Relaxed structures: MgSe/CdSe on Cd0.5Mg0.5Se(001)

Each layer is strained to the substrate's lattice, and an alloy is one quasirandom cell.

Bulk MgSe, strained in its (001) plane (MgSe), relaxed in r2SCAN+rVV10:
{"group": "C2", "cell": {"a": 5.773, "b": 6.025, "c": 4.172, "beta": 133.77}, "sites": [["Mg", "2a", 0, 0.1251, 0], ["Se", "2b", 0, 0.8749, 0.5]]}

Bulk CdSe, strained in its (001) plane (CdSe), relaxed in r2SCAN+rVV10:
{"group": "I-4m2", "cell": {"a": 4.26, "c": 6.249}, "sites": [["Cd", "2a", 0, 0, 0], ["Se", "2d", 0, 0.5, 0.75]]}

A superlattice of the two layers (6 Cd, 6 Mg and 12 Se atoms), relaxed in r2SCAN:
24
Lattice="4.2603 0 0 0 4.2603 0 0 0 36.066" pbc="T T T"
Mg 0 0 0.704
Se 2.13 0 2.147
Mg 2.13 2.13 3.59
Se 0 2.13 5.032
Mg 0 0 6.474
Se 2.13 0 7.915
Mg 2.13 2.13 9.355
Se 0 2.13 10.795
Mg 0 0 12.235
Se 2.13 0 13.674
Mg 2.13 2.13 15.112
Se 0 2.13 16.537
Cd 0 0 18.11
Se 2.13 0 19.676
Cd 2.13 2.13 21.239
Se 0 2.13 22.804
Cd 0 0 24.369
Se 2.13 0 25.934
Cd 2.13 2.13 27.5
Se 0 2.13 29.066
Cd 0 0 30.633
Se 2.13 0 32.199
Cd 2.13 2.13 33.767
Se 0 2.13 35.342
